Relaxed point defects in Th5Pt2In4 (Pbam)

Each is one defect in a periodic cell, named by the atoms that it adds and removes. Nearby atoms may have rearranged, and its site needn't be the most stable one. Unless it was free, the lattice is the bulk crystal's, which may come from another functional.

One In vacancy (In31Pt16Th40, net moment 3 μB), relaxed in r2SCAN:
87
Lattice="0 8.2544 -7.6404 0 16.5088 0 18.6478 16.5088 -15.2808" pbc="T T T"
In 17.336 30.599 -21.011
In 17.349 38.845 -21.011
Th 14.526 22.698 -19.092
Th 17.119 27.819 -19.112
Th 14.515 30.978 -19.094
Th 18.633 33.025 -19.098
Th 17.12 36.085 -19.093
Pt 14.951 20.358 -17.168
In 12.082 21.196 -17.215
In 17.348 22.339 -17.177
Pt 12.99 24.501 -17.203
In 15.859 25.31 -17.226
Pt 14.951 28.613 -17.214
In 12.082 29.451 -17.167
In 17.348 30.593 -17.204
Pt 12.99 32.755 -17.179
In 15.859 33.564 -17.156
Th 17.119 19.564 -15.27
Th 14.515 22.724 -15.288
Th 10.827 23.72 -15.303
Th 18.633 24.77 -15.284
Th 13.439 26.839 -15.293
Th 17.12 27.83 -15.289
Th 14.526 30.952 -15.29
Th 13.381 18.59 -15.233
Th 9.368 20.592 -15.25
Th 10.855 32.027 -15.234
In 8.054 14.854 -13.371
Pt 13.029 16.242 -13.371
In 15.881 17.028 -13.371
Pt 14.969 20.38 -13.371
In 12.089 21.192 -13.371
In 8.041 23.045 -13.371
Pt 12.983 24.496 -13.371
In 15.87 25.309 -13.371
In 10.614 26.483 -13.371
Pt 14.971 28.617 -13.371
In 12.098 29.439 -13.371
Th 9.318 12.404 -11.463
Th 5.216 14.414 -11.457
Th 10.855 15.519 -11.507
Th 13.381 18.59 -11.509
Th 9.368 20.592 -11.491
Th 5.2 22.673 -11.472
Th 7.805 25.83 -11.461
Th 7.792 17.547 -11.434
Th 10.827 23.72 -11.438
Th 13.439 26.839 -11.448
In 10.61 18.223 -9.592
In 6.575 20.111 -9.575
Pt 3.675 20.896 -9.556
In 8.041 23.037 -9.592
In 2.773 24.22 -9.556
Pt 5.649 25.014 -9.561
In 6.575 11.856 -9.526
Pt 3.675 12.641 -9.545
In 8.041 14.782 -9.509
In 2.773 15.966 -9.545
Pt 5.649 16.759 -9.54
In 10.61 26.477 -9.509
Th 7.792 9.292 -7.667
Th 4.136 10.297 -7.637
Th 1.513 13.446 -7.636
Th 5.2 14.418 -7.629
Th 7.805 17.576 -7.64
Th 4.13 18.562 -7.646
Th 9.318 20.659 -7.638
Th 1.52 21.69 -7.642
Th 5.216 22.668 -7.644
Th 0.007 24.756 -7.639
In 2.784 7.704 -5.73
Pt 5.664 8.516 -5.73
In 1.306 10.669 -5.73
In 6.585 11.818 -5.73
Pt 3.668 12.632 -5.73
In 2.76 15.982 -5.73
Pt 5.659 16.781 -5.73
In 1.299 18.926 -5.73
In 6.562 20.088 -5.73
Pt 3.682 20.903 -5.73
Th 1.52 5.181 -3.818
Th 0.007 8.247 -3.821
Th 4.136 10.297 -3.823
Th 1.513 13.446 -3.825
Th 4.13 18.562 -3.814
In 1.299 2.419 -1.901
In 1.299 10.674 -1.92
